Relaxed point defects in SrAl4O7 (C2/c)

Each is one defect in a periodic cell, named by the atoms that it adds and removes. Nearby atoms may have rearranged, and its site needn't be the most stable one. Unless it was free, the lattice is the bulk crystal's, which may come from another functional.

N in place of one O atom (Al32NO55Sr8, charge +3), loosely relaxed in r2SCAN:
96
Lattice="-1.5625 9.0297 5.3248 -1.5625 -9.0297 5.3248 11.4963 0 5.3642" pbc="T T T"
Al 1.757 -0.811 1.542
O 3.432 -0.55 2.131
O 0.728 -0.331 2.866
Al 0.239 -4.921 3.512
O 0.69 2.369 3.478
Al 3.824 -0.585 3.91
O 5.385 0.203 3.887
Sr -1.123 -1.63 3.993
Al 6.96 -0.548 4.085
Al 0.303 3.919 4.089
Al 1.039 0.808 4.168
O -1.141 -4.31 4.363
O 3.635 -2.226 4.396
O -1.267 4.629 4.478
O 2.683 0.486 4.781
O 3.393 4.155 4.921
O 10.04 -0.369 5.114
O -0.051 0.395 5.479
Al 2.302 -5.889 5.578
O 0.778 3.902 5.841
O 7.331 -0.531 5.853
O -0.211 6.7 6.129
O -0.251 -2.214 6.339
O 6.322 2.136 6.271
Al 9.003 -0.837 6.44
Al 2.478 3.7 6.37
Al 3.082 0.533 6.548
Al -0.427 5.04 6.487
Sr 4.666 -2.822 6.575
O 4.614 -0.29 6.57
N 1.257 -4.586 6.672
Sr 11.079 1.637 6.703
Sr 4.692 6.257 6.681
Al 6.163 0.488 6.75
Al -0.613 -3.791 6.877
Al 0.217 -0.617 6.88
Al 6.692 3.69 6.933
O 2.738 -6.857 6.954
Al 6.7 -5.324 6.957
O 2.939 2.179 7.036
O 9.462 -2.37 7.14
O -1.957 4.175 7.102
O 1.881 -0.449 7.463
O 8.362 -4.985 7.625
O 2.034 -4.139 7.559
O 8.348 4.03 7.571
O 2.767 4.918 7.591
O 9.249 0.275 7.784
O 5.575 -4.895 8.234
O -0.817 0.042 8.15
O 5.708 4.174 8.285
O 0.026 5.093 8.335
O 6.524 0.41 8.508
O -0.332 -3.749 8.686
O 5.485 -2.243 8.904
Al 1.713 5.316 8.914
O 5.618 6.84 8.939
Al 8.172 0.715 9.08
Al 2.28 -0.473 9.229
Sr 3.752 -6.302 9.342
Al 1.307 -3.559 9.275
Sr -2.688 -1.63 9.293
O 3.851 0.228 9.27
Sr 3.955 2.756 9.277
Al 8.692 3.925 9.316
Al 8.759 -5.069 9.376
Al 5.368 -0.604 9.418
Al 5.875 -3.79 9.574
Al -0.538 0.864 9.65
Al 5.945 5.289 9.619
O 2.023 -2.107 9.733
O 8.528 2.275 9.741
O -0.565 2.688 9.666
O 8.68 -6.731 9.778
O 7.547 -4.084 10.215
O 1.134 0.556 10.156
O 1.945 4.095 10.178
O 7.589 4.924 10.279
O 8.466 -0.358 10.452
O 4.859 -4.237 10.918
O -1.628 0.328 10.866
O 4.916 4.844 10.956
O 5.752 -0.557 11.182
O 4.858 2.158 11.572
Al 7.411 -0.825 11.774
O 3.079 -0.231 11.94
Sr 9.462 1.582 11.866
Al 7.894 -3.991 11.962
Al 1.506 0.477 11.963
Al 7.944 5.014 12.015
Al 4.638 0.53 12.079
O 9.448 -4.75 12.284
O 7.836 -2.356 12.464
O 7.688 0.308 13.093
O 4.992 0.494 13.849
Al 6.658 0.76 14.438

N in place of one O atom (Al32NO55Sr8, charge +2, atomic moments summing to 0.7 μB), loosely relaxed in r2SCAN:
96
Lattice="-1.5625 9.0297 5.3248 -1.5625 -9.0297 5.3248 11.4963 0 5.3642" pbc="T T T"
Sr -0.372 1.537 1.33
Al 1.788 -0.844 1.55
O 3.438 -0.543 2.152
O 0.725 -0.409 2.875
O -0.943 4.456 3.361
O 0.743 2.268 3.5
Al 3.81 -0.57 3.928
O 5.364 0.197 4.014
Al 6.936 -0.532 4.1
Al 0.698 3.838 4.135
Al 0.369 -5.049 4.199
O -1.222 -4.327 4.213
Al 1.018 0.699 4.209
O 3.573 -2.194 4.445
O 2.66 0.458 4.834
O 3.396 -4.874 5.104
O 10.013 -0.294 5.138
O 3.477 4.146 5.127
O -0.068 0.329 5.524
O 7.311 -0.496 5.869
O 0.767 3.953 5.877
O 0.708 -5.014 5.974
O 6.269 2.158 6.228
O -0.144 6.642 6.161
O -0.263 -2.306 6.288
Al 8.966 -0.815 6.448
Al 2.431 -5.311 6.485
Al 2.474 3.706 6.487
Sr 4.601 -2.794 6.648
Al 3.031 0.517 6.605
O 4.585 -0.257 6.691
Sr -1.927 1.702 6.662
Sr 4.546 6.287 6.727
Al 6.134 0.524 6.76
Al -0.362 5.048 6.769
Al 6.751 -5.288 6.899
Al -0.313 -3.89 6.886
Al 0.181 -0.738 6.897
Al 6.585 3.709 6.884
O 2.769 -6.877 7.112
O 9.389 -2.379 7.065
O 2.826 2.151 7.119
O 8.46 -5.031 7.467
O 1.845 -0.504 7.492
O 8.272 3.978 7.454
O 2.755 -4.187 7.793
O 9.26 0.26 7.809
O 2.632 4.862 7.779
O 5.719 -4.857 8.236
O -0.879 -0.267 8.203
O 5.598 4.183 8.232
O 6.542 0.501 8.524
O -0.103 5.031 8.544
O 0.091 -3.986 8.609
O 5.529 -2.148 8.899
O 5.605 6.874 8.905
O -1.01 2.374 8.952
Al 8.208 0.73 9.12
Al 1.603 5.295 9.118
Al 8.724 -5.049 9.242
Al 1.783 -3.713 9.152
Al 8.704 3.882 9.163
Sr 3.826 -6.289 9.294
Al 2.248 -0.524 9.258
O 3.792 0.265 9.324
Sr 10.315 -1.716 9.356
Al 5.345 -0.511 9.408
Sr 3.75 2.797 9.374
Al 5.888 -3.703 9.53
Al 5.935 5.308 9.536
Al -0.587 0.808 9.565
O 8.677 2.291 9.733
O 2.104 -2.156 9.793
O 8.519 -6.646 9.853
O 7.657 5 10.045
O 7.591 -3.958 10.131
O 1.069 0.498 10.144
O 8.451 -0.343 10.491
O 4.915 -4.142 10.912
O -1.634 0.286 10.874
O 4.96 4.884 10.915
O 5.719 -0.442 11.175
O 4.785 2.201 11.571
Al 7.355 -0.696 11.802
O 9.592 4.322 11.754
Al 7.999 5.044 11.82
Al 7.626 -3.842 11.878
Al 1.442 0.53 11.913
O 3.013 -0.199 12
Al 4.564 0.574 12.084
O 7.588 -2.267 12.519
N 9.304 -4.394 12.674
O 7.66 0.407 13.14
O 4.941 0.541 13.859
Al 6.592 0.838 14.462
Sr 8.748 -1.556 14.678

N in place of one O atom (Al64NO111Sr16, atomic moments summing to 0.7 μB), relaxed in r2SCAN:
192
Lattice="-3.125 9.0297 10.6495 3.125 9.0297 -10.6495 -14.6213 0 5.2854" pbc="T T T"
O 0.856 9.345 -8.227
O -1.853 9.521 -7.483
Al -0.181 9.802 -6.899
Sr 1.95 7.311 -6.651
O -4.576 9.249 -6.676
Al -3.012 8.489 -6.584
O 0.199 11.361 -6.25
O -7.298 9.523 -5.869
O 0.075 8.685 -5.563
O -10.008 9.346 -5.124
O -2.631 8.53 -4.816
O -3.59 11.201 -4.431
Al -0.96 8.243 -4.227
Al -0.404 5.054 -4.08
Al -6.914 9.565 -4.101
O 1.158 4.297 -3.955
Sr -5.362 6.225 -4.018
O -5.352 8.799 -4.013
Sr 1.173 10.738 -4.002
Al -3.791 9.566 -3.925
Al -9.748 8.231 -3.791
Al -3.213 12.756 -3.773
O -0.586 6.687 -3.564
O -7.087 11.203 -3.599
O -1.556 4.026 -3.171
O -8.078 8.533 -3.209
O -1.537 13.04 -3.196
O -0.702 9.368 -2.901
O -10.785 8.667 -2.453
O -4.281 4.175 -2.446
O -4.245 13.199 -2.436
O -3.414 9.522 -2.157
O -4.407 6.859 -1.771
O -10.88 11.352 -1.784
Al -8.279 5.296 -1.592
Al -1.743 9.809 -1.57
Al -1.203 3.963 -1.397
Al -7.703 8.488 -1.44
O -6.147 9.262 -1.356
Sr -6.127 11.834 -1.352
Al -1.168 13.001 -1.427
Al -4.586 8.496 -1.268
Al -11.074 12.992 -1.303
Al -4.038 5.301 -1.118
Al -10.531 9.795 -1.127
Al -3.998 14.326 -1.11
O -1.399 2.322 -0.918
O -7.903 6.852 -0.936
O -1.367 11.367 -0.917
O -2.368 5.023 -0.536
O -8.863 9.514 -0.54
O -2.325 14.036 -0.529
O -8.032 4.169 -0.266
O -7.998 13.204 -0.256
O -1.486 8.688 -0.238
O -5.078 4.852 0.213
O -11.576 9.359 0.205
O -5.034 13.887 0.227
O -10.741 4.01 0.495
O -4.206 8.555 0.495
O -10.722 13.054 0.471
O -5.189 2.173 0.897
O -11.695 6.684 0.886
O -5.167 11.21 0.899
Al -9.065 3.726 1.071
Al -2.545 8.268 1.09
Al -9.05 12.761 1.066
Al -2.53 17.26 1.089
Al -2.021 5.083 1.239
Al -8.488 9.568 1.225
Al -1.954 14.074 1.24
Sr -0.391 1.673 1.331
N -0.39 4.27 1.327
Sr -6.944 6.23 1.318
O -6.924 8.807 1.316
Sr -0.39 10.742 1.332
O -13.435 13.327 1.253
O -0.391 13.314 1.332
Sr -6.915 15.255 1.316
Al -5.364 0.535 1.4
Al -11.892 5.05 1.395
Al -5.365 9.575 1.401
Al -11.873 14.084 1.38
Al -4.827 3.734 1.549
Al -11.321 8.242 1.539
Al -4.786 12.763 1.556
O -8.686 2.171 1.729
O -8.685 11.204 1.727
O -2.234 6.712 1.765
O -2.153 15.706 1.75
O -3.174 4.039 2.138
O -9.648 8.535 2.12
O -3.114 13.043 2.139
O -8.813 4.855 2.394
O -2.269 9.39 2.416
O -8.8 13.884 2.396
O -5.86 4.182 2.884
O -12.358 8.689 2.872
O -5.824 13.205 2.889
O -11.505 14.039 3.145
O -11.514 5.006 3.162
O -4.977 9.525 3.167
O -12.477 2.332 3.548
O -12.465 11.372 3.525
O -5.949 6.856 3.559
O -5.941 15.883 3.561
Al -9.836 5.298 3.738
Al -9.834 14.327 3.73
Al -3.307 9.818 3.755
Al -2.738 3.964 3.881
O -1.152 4.704 3.9
Al -9.264 8.491 3.886
Al -2.74 13.002 3.906
O -14.225 13.762 3.942
Sr -14.228 16.341 3.949
Al -9.265 17.519 3.883
Sr -7.701 2.799 3.973
O -14.249 4.706 4.044
Sr -14.23 7.311 3.971
Sr -1.172 7.31 3.977
O -7.701 9.256 3.974
Sr -7.701 11.832 3.974
Al -12.662 13.002 4.042
O -1.177 13.762 4.005
Al -12.663 3.964 4.066
Al -6.138 8.491 4.062
Al -12.096 0.773 4.197
Al -5.565 5.299 4.21
Al -12.095 9.818 4.193
Al -5.568 14.328 4.218
O -9.454 6.856 4.389
O -2.938 11.372 4.422
O -9.463 15.884 4.387
O -3.887 5.007 4.785
O -10.424 9.527 4.78
O -3.897 14.04 4.802
O -9.541 4.181 5.064
O -3.045 8.688 5.076
O -9.579 13.205 5.059
O -13.133 9.391 5.532
O -6.588 4.856 5.554
O -6.603 13.884 5.553
O -12.228 4.039 5.809
O -5.755 8.533 5.828
O -12.29 13.041 5.81
O -13.167 6.712 6.183
O -6.716 11.204 6.221
O -13.248 15.706 6.197
Al -10.575 3.733 6.398
Al -4.082 8.241 6.409
Al -10.616 12.763 6.393
Al -10.038 9.575 6.546
Al -3.51 5.05 6.552
Sr -8.457 6.23 6.63
O -8.479 8.807 6.632
Al -13.381 5.082 6.708
Al -6.915 9.567 6.723
Al -13.448 14.074 6.708
Al -12.858 8.268 6.858
Al -6.352 12.761 6.883
O -10.234 11.21 7.048
O -3.707 6.683 7.061
O -11.197 8.557 7.453
O -10.324 4.852 7.734
O -3.826 9.358 7.743
O -10.368 13.887 7.721
O -13.917 8.689 8.185
O -13.034 5.019 8.483
O -6.539 9.512 8.487
O -13.077 14.035 8.476
O -7.501 6.852 8.884
O -14.036 11.368 8.865
Al -11.365 5.3 9.065
Al -4.872 9.795 9.074
Al -10.817 8.497 9.216
O -9.256 9.261 9.303
Sr -9.277 11.833 9.3
Al -7.699 8.487 9.389
Al -14.234 13.001 9.375
Al -13.66 9.81 9.517
O -10.998 6.859 9.718
O -11.988 9.524 10.104
O -4.618 8.666 10.401
O -14.7 9.368 10.849
O -7.325 8.531 11.157
O -14.815 6.687 11.512
Al -11.611 9.567 11.872
Sr -16.575 10.738 11.95
O -10.05 8.799 11.962
Al -14.442 8.244 12.175
O -12.772 8.532 12.765
O -15.477 8.686 13.511

K in place of one Sr atom (Al32KO56Sr7, charge +1), relaxed in r2SCAN:
96
Lattice="-1.5625 9.0297 5.3248 -1.5625 -9.0297 5.3248 11.4963 0 5.3642" pbc="T T T"
K -0.372 1.768 1.324
Al 1.727 -0.799 1.563
O 3.422 -0.521 2.123
O 0.762 -0.393 2.95
O 0.727 2.373 3.651
Al 3.773 -0.572 3.886
O -1.15 4.696 3.934
Sr -1.158 -1.678 3.977
O 5.36 0.172 4.011
Al 0.393 -5.091 4.132
Al 6.948 -0.572 4.131
Al 0.449 3.986 4.109
Al 0.998 0.783 4.22
O 3.601 -2.19 4.434
O 2.674 0.489 4.807
O 3.482 -4.859 5.123
O 9.968 -0.394 5.07
O 3.478 4.189 5.115
O -0.056 0.367 5.549
O 0.77 -5.012 5.882
O 7.302 -0.517 5.893
O 0.766 4.043 5.879
O -0.101 -2.319 6.188
O 6.336 2.166 6.241
O -0.248 6.665 6.268
Al 2.442 3.732 6.442
Al 2.443 -5.305 6.454
Al 8.996 -0.795 6.454
Al 3.022 0.555 6.561
Sr 4.583 -2.819 6.662
O 4.6 -0.202 6.685
Sr -1.951 1.679 6.651
O -1.954 4.275 6.66
Sr 4.565 6.206 6.682
Al -0.329 -3.915 6.766
Al 6.183 0.547 6.793
Al -0.388 5.044 6.797
Al 6.708 -5.298 6.9
Al 0.216 -0.764 6.858
Al 6.706 3.727 6.887
O 2.817 -6.866 7.099
O 9.405 -2.362 7.075
O 2.832 2.177 7.091
O 8.38 -4.982 7.47
O 1.884 -0.494 7.457
O 8.38 4.019 7.458
O 2.708 -4.184 7.781
O 2.686 4.841 7.783
O 9.197 0.221 7.85
O 5.667 -4.839 8.225
O -0.84 -0.335 8.175
O 5.671 4.169 8.222
O -0.006 -3.962 8.532
O 6.51 0.513 8.561
O -0.032 4.989 8.554
O 5.531 -2.165 8.905
O -0.988 2.326 8.901
O 5.551 6.839 8.909
Al 1.677 -3.721 9.11
Al 8.191 0.762 9.146
Al 1.649 5.284 9.117
Al 8.703 -5.044 9.239
Al 2.224 -0.545 9.219
Al 8.759 3.942 9.209
Sr 3.791 -6.226 9.336
Sr -2.731 -1.683 9.327
O 3.797 0.219 9.329
Sr 3.798 2.823 9.334
O 10.304 -4.331 9.402
Al 5.371 -0.544 9.444
Al -0.592 0.762 9.521
Al 5.908 -3.721 9.557
Al 5.94 5.283 9.553
O 8.433 -6.659 9.693
O 2.057 -2.165 9.762
O 8.584 2.328 9.765
O 7.589 -3.964 10.134
O 1.09 0.516 10.102
O 7.621 4.988 10.117
O 8.439 -0.338 10.489
O -1.591 0.213 10.816
O 4.875 -4.181 10.886
O 4.901 4.844 10.886
O 5.712 -0.493 11.206
O 4.76 2.177 11.575
Al 7.381 -0.764 11.806
Al 7.919 -3.916 11.899
Al 1.413 0.545 11.871
Al 7.977 5.043 11.875
O 9.545 -4.553 12
O 2.996 -0.204 11.979
Al 4.574 0.554 12.105
O 7.697 -2.319 12.478
O 7.654 0.365 13.117
O 4.925 0.485 13.858
Al 6.6 0.78 14.446

K in place of one Sr atom (Al32KO56Sr7, atomic moments summing to 0.9 μB), loosely relaxed in r2SCAN:
96
Lattice="-1.5625 9.0297 5.3248 -1.5625 -9.0297 5.3248 11.4963 0 5.3642" pbc="T T T"
K -0.389 1.747 1.326
Al 1.723 -0.804 1.566
O 3.416 -0.52 2.133
O 0.765 -0.416 2.964
O 0.768 2.366 3.619
Al 3.789 -0.564 3.899
Sr -1.157 -1.662 3.954
O 5.358 0.186 4.009
Al 0.391 -5.1 4.142
Al 6.928 -0.561 4.119
Al 0.475 3.962 4.101
O -1.217 -4.361 4.154
Al 1.008 0.78 4.218
O 3.607 -2.192 4.432
O 2.674 0.477 4.826
O 3.486 -4.861 5.114
O 9.954 -0.413 5.055
O 3.477 4.189 5.108
O -0.061 0.383 5.55
O 0.784 -5.008 5.89
O 7.302 -0.518 5.885
O 0.76 4.04 5.873
O -0.094 -2.298 6.187
O 6.327 2.161 6.246
O -0.236 6.657 6.254
Al 2.441 3.728 6.435
Al 2.462 -5.311 6.453
Al 8.994 -0.802 6.452
O -1.951 -4.519 6.649
Al 3.045 0.543 6.58
Sr 4.606 -2.796 6.657
O 4.6 -0.227 6.703
Sr -1.953 1.693 6.653
O -1.951 4.278 6.651
Sr 4.554 6.234 6.686
Al -0.294 -3.892 6.764
Al 6.165 0.531 6.781
Al -0.393 5.043 6.799
Al 6.716 -5.302 6.905
Al 0.218 -0.739 6.865
Al 6.692 3.72 6.887
O 2.827 -6.87 7.096
O 9.393 -2.372 7.085
O 2.839 2.178 7.086
O 8.396 -4.989 7.468
O 1.878 -0.48 7.476
O 8.37 4.019 7.451
O 2.72 -4.182 7.773
O 9.208 0.221 7.841
O 2.674 4.845 7.771
O 5.678 -4.841 8.233
O -0.857 -0.336 8.177
O 5.669 4.17 8.229
O 0.006 -3.96 8.527
O 6.516 0.513 8.552
O -0.042 4.988 8.563
O 5.527 -2.16 8.913
O -0.992 2.32 8.913
O 5.549 6.841 8.911
Al 1.693 -3.716 9.105
Al 8.196 0.749 9.132
Al 1.649 5.287 9.112
Al 8.681 -5.067 9.24
Al 2.243 -0.526 9.241
Al 8.763 3.929 9.198
O 10.372 4.665 9.185
Sr 3.795 -6.259 9.334
O 3.797 0.249 9.333
Sr 3.797 2.805 9.333
Al 5.351 -0.525 9.425
Al -0.602 0.751 9.537
Al 5.9 -3.716 9.559
Al 5.945 5.289 9.554
O 8.389 -6.663 9.722
O 2.067 -2.161 9.753
O 8.584 2.32 9.755
O 7.586 -3.961 10.14
O 1.079 0.512 10.115
O 7.636 4.989 10.102
O 8.45 -0.337 10.492
O -1.614 0.219 10.826
O 4.872 -4.182 10.89
O 4.92 4.845 10.895
O 5.715 -0.481 11.191
O 4.757 2.178 11.58
Al 7.375 -0.74 11.804
Al 7.886 -3.893 11.903
Al 1.429 0.529 11.886
Al 7.987 5.043 11.866
O 2.994 -0.227 11.964
Al 4.55 0.544 12.087
O 7.687 -2.3 12.481
O 7.654 0.383 13.117
O 4.92 0.479 13.842
Al 6.586 0.781 14.449
Sr 8.746 -1.663 14.712

K in place of one Sr atom (Al64KO112Sr15, charge -1), relaxed in r2SCAN:
192
Lattice="-3.125 9.0297 10.6495 3.125 9.0297 -10.6495 -14.6213 0 5.2854" pbc="T T T"
O 0.824 9.269 -8.18
O -1.868 9.537 -7.464
Al -0.184 9.802 -6.888
Sr 1.948 7.341 -6.679
O -4.575 9.252 -6.676
Al -3.013 8.493 -6.576
O 0.179 11.37 -6.243
O -7.282 9.54 -5.888
O 0.072 8.709 -5.534
O -9.974 9.269 -5.171
O -2.64 8.532 -4.805
O -3.603 11.203 -4.427
Al -0.966 8.254 -4.217
Al -0.389 5.065 -4.082
Al -6.933 9.566 -4.113
O 1.17 4.291 -4.011
Sr -5.369 6.23 -4.012
O -5.364 8.809 -4.01
Al -3.802 9.569 -3.918
Al -9.772 8.236 -3.787
Al -3.225 12.759 -3.77
O -0.581 6.698 -3.57
O -7.108 11.205 -3.607
O -1.569 4.059 -3.205
O -8.079 8.527 -3.215
O -1.553 13.046 -3.188
O -0.706 9.373 -2.889
O -4.278 4.193 -2.451
O -10.737 8.606 -2.386
O -4.266 13.199 -2.438
O -3.42 9.525 -2.152
O -4.406 6.864 -1.766
O -10.796 11.39 -1.69
Al -8.271 5.292 -1.592
Al -1.748 9.81 -1.563
Al -1.197 3.985 -1.429
O 0.382 4.728 -1.363
Al -7.714 8.483 -1.449
Sr -6.157 11.831 -1.351
Al -1.171 13 -1.421
Al -4.592 8.499 -1.262
O -6.153 9.258 -1.346
Al -11.082 13.013 -1.27
O 0.389 13.762 -1.326
Al -4.017 5.308 -1.116
Al -10.523 9.801 -1.124
Al -4.007 14.322 -1.108
O -1.481 2.361 -1.01
O -7.881 6.844 -0.935
O -1.375 11.367 -0.91
O -2.345 5.052 -0.54
O -8.849 9.507 -0.524
O -2.34 14.017 -0.526
O -8.013 4.169 -0.262
O -1.489 8.687 -0.235
O -8.002 13.222 -0.25
O -5.051 4.849 0.218
O -11.571 9.37 0.217
O -5.043 13.882 0.228
O -10.726 4.014 0.489
O -4.205 8.554 0.501
O -10.711 13.086 0.507
O -5.169 2.175 0.906
O -11.688 6.685 0.881
O -5.176 11.208 0.899
Al -9.054 3.729 1.07
Al -2.541 8.267 1.096
Al -9.048 12.765 1.074
Al -2.504 17.266 1.086
Al -1.977 5.094 1.231
Al -8.48 9.566 1.23
Al -1.951 14.064 1.239
O -0.391 4.455 1.329
Sr -6.92 6.222 1.314
O -6.918 8.798 1.336
Sr -13.439 10.738 1.272
Sr -0.39 10.741 1.332
O -13.448 13.322 1.31
O -0.391 13.293 1.332
Sr -6.91 15.26 1.312
Al -5.344 0.536 1.412
Al -11.889 5.05 1.384
Al -5.364 9.574 1.406
Al -11.889 14.095 1.384
Al -11.318 8.243 1.535
Al -4.785 3.733 1.554
Al -4.787 12.761 1.555
O -8.674 2.174 1.726
O -8.669 11.207 1.73
O -2.14 15.694 1.731
O -2.223 6.715 1.772
O -3.123 4.048 2.136
O -9.646 8.536 2.127
O -3.115 13.035 2.141
O -8.802 4.852 2.4
O -2.27 9.398 2.415
O -8.782 13.881 2.411
O -5.832 4.179 2.883
O -12.355 8.682 2.875
O -5.822 13.208 2.888
O -11.512 5.001 3.152
O -4.975 9.527 3.17
O -11.507 14.05 3.153
O -12.457 2.34 3.543
O -12.46 11.373 3.525
O -5.948 6.852 3.563
O -5.945 15.888 3.564
Al -9.841 5.295 3.734
Al -9.833 14.331 3.732
Al -3.304 9.818 3.758
Al -2.724 3.969 3.893
Al -9.263 8.491 3.89
Al -2.736 13.007 3.911
Al -9.263 17.523 3.875
Sr -7.702 2.801 3.975
Sr -14.23 7.305 3.962
Sr -1.172 7.305 3.987
O -7.701 9.258 3.974
Sr -7.702 11.841 3.975
Al -12.667 13.007 4.039
O -1.17 13.763 3.988
Sr -14.224 16.371 3.978
Al -12.679 3.969 4.056
Al -6.138 8.491 4.059
Al -12.092 0.773 4.187
Al -5.562 5.295 4.215
Al -12.097 9.818 4.19
Al -5.57 14.331 4.218
O -9.456 6.852 4.386
O -2.943 11.374 4.424
O -9.459 15.889 4.385
O -3.891 5.003 4.797
O -10.426 9.529 4.779
O -3.897 14.051 4.797
O -9.572 4.179 5.066
O -3.046 8.681 5.074
O -9.582 13.208 5.061
O -13.131 9.398 5.534
O -6.622 13.882 5.539
O -6.601 4.852 5.55
O -12.282 4.046 5.814
O -5.756 8.535 5.823
O -12.289 13.032 5.81
O -13.178 6.714 6.177
O -6.733 11.207 6.22
O -13.26 15.693 6.217
Al -10.619 3.733 6.395
Al -4.083 8.243 6.414
Al -10.616 12.76 6.395
Al -10.038 9.574 6.543
K -15.01 1.78 6.616
Al -3.515 5.051 6.565
Sr -8.483 6.222 6.636
O -8.484 8.798 6.614
Al -13.428 5.094 6.718
Al -6.921 9.565 6.719
Sr -1.962 10.738 6.676
Al -13.452 14.064 6.711
Al -12.86 8.267 6.853
Al -6.356 12.766 6.876
O -3.712 6.686 7.068
O -10.225 11.208 7.051
O -11.197 8.554 7.449
O -10.354 4.848 7.732
O -3.829 9.37 7.731
O -10.36 13.881 7.722
O -13.913 8.687 8.183
O -13.06 5.05 8.489
O -6.552 9.505 8.473
O -13.063 14.017 8.476
O -7.523 6.844 8.884
O -14.028 11.366 8.859
Al -11.387 5.308 9.065
Al -4.878 9.801 9.073
Al -10.81 8.499 9.211
O -15.784 4.727 9.307
O -9.248 9.258 9.294
Sr -9.247 11.83 9.3
Al -7.687 8.482 9.398
Al -14.232 12.999 9.371
Al -13.654 9.81 9.511
O -10.999 6.864 9.715
O -11.981 9.528 10.1
O -4.664 8.605 10.334
O -14.695 9.373 10.838
O -7.322 8.526 11.164
O -14.819 6.698 11.519
Al -11.599 9.57 11.867
O -10.038 8.808 11.958
Al -14.435 8.254 12.165
O -12.761 8.533 12.755
O -15.473 8.709 13.482

Na in place of one Sr atom (Al32NaO56Sr7, atomic moments summing to 0.9 μB), relaxed in r2SCAN:
96
Lattice="-1.5625 9.0297 5.3248 -1.5625 -9.0297 5.3248 11.4963 0 5.3642" pbc="T T T"
Na -0.373 1.738 1.325
Al 1.718 -0.779 1.551
O 3.42 -0.49 2.121
O 0.765 -0.468 2.968
O 0.62 2.318 3.51
Al 3.777 -0.541 3.885
Sr -1.166 -1.682 3.974
O 5.363 0.195 4.007
Al 0.413 -5.082 4.105
O -1.186 -4.342 4.085
Al 6.949 -0.54 4.129
Al 0.421 3.922 4.056
Al 0.962 0.77 4.181
O 3.61 -2.169 4.422
O 2.653 0.517 4.794
O 9.963 -0.475 5.045
O 3.505 -4.837 5.104
O 3.478 4.18 5.102
O -0.061 0.365 5.55
O 0.753 4 5.835
O 0.805 -4.994 5.854
O 7.308 -0.485 5.892
O -0.158 -2.326 6.222
O -0.176 6.672 6.216
O 6.305 2.184 6.257
Al 2.47 -5.29 6.438
Al 2.431 3.729 6.426
Al 9.008 -0.779 6.462
Al 3.013 0.556 6.554
Sr -1.946 1.704 6.65
Al -0.336 -3.952 6.745
Sr 4.597 -2.789 6.662
O 4.585 -0.2 6.682
O -1.952 4.311 6.664
Sr 4.557 6.24 6.682
Al 6.16 0.552 6.784
Al -0.375 5.055 6.756
Al 6.721 -5.3 6.916
Al 0.196 -0.762 6.869
Al 6.683 3.742 6.903
O 2.851 -6.848 7.081
O 9.334 -2.358 7.125
O 2.82 2.18 7.091
O 8.398 -5.029 7.511
O 1.871 -0.492 7.457
O 8.349 4.036 7.485
O 2.721 -4.171 7.771
O 9.254 0.305 7.805
O 2.677 4.858 7.751
O 5.669 -4.851 8.238
O -0.847 -0.333 8.201
O 5.651 4.192 8.24
O -0.003 -4.021 8.51
O 6.525 0.505 8.547
O -0.019 5.004 8.525
O 5.559 -2.169 8.92
O -0.949 2.336 8.882
O 5.552 6.861 8.92
Al 1.67 -3.729 9.096
Al 8.218 0.775 9.112
Al 1.656 5.306 9.097
Al 2.226 -0.54 9.223
Al 8.745 3.948 9.234
Sr 3.792 -6.237 9.334
Al 8.732 -5.113 9.288
Sr -2.727 -1.688 9.322
O 3.8 0.213 9.33
Sr 3.796 2.807 9.332
O 10.341 4.689 9.254
Al 5.375 -0.538 9.44
Al 5.919 -3.732 9.569
Al -0.613 0.775 9.551
Al 5.938 5.306 9.572
O 2.037 -2.169 9.747
O 8.551 -6.72 9.831
O 8.553 2.336 9.783
O 1.079 0.507 10.115
O 7.612 4.997 10.146
O 7.589 -4.031 10.156
O 8.452 -0.333 10.461
O 4.866 -4.171 10.893
O -1.65 0.304 10.857
O 4.914 4.86 10.916
O 5.732 -0.487 11.205
O 4.774 2.182 11.573
Al 7.408 -0.762 11.791
Al 7.931 -3.955 11.919
Al 1.441 0.55 11.879
Al 7.967 5.053 11.914
O 9.547 -4.662 12
O 3.017 -0.2 11.982
Al 4.589 0.556 12.11
O 7.76 -2.328 12.436
O 7.667 0.362 13.112
O 4.952 0.514 13.868
Al 6.643 0.765 14.482
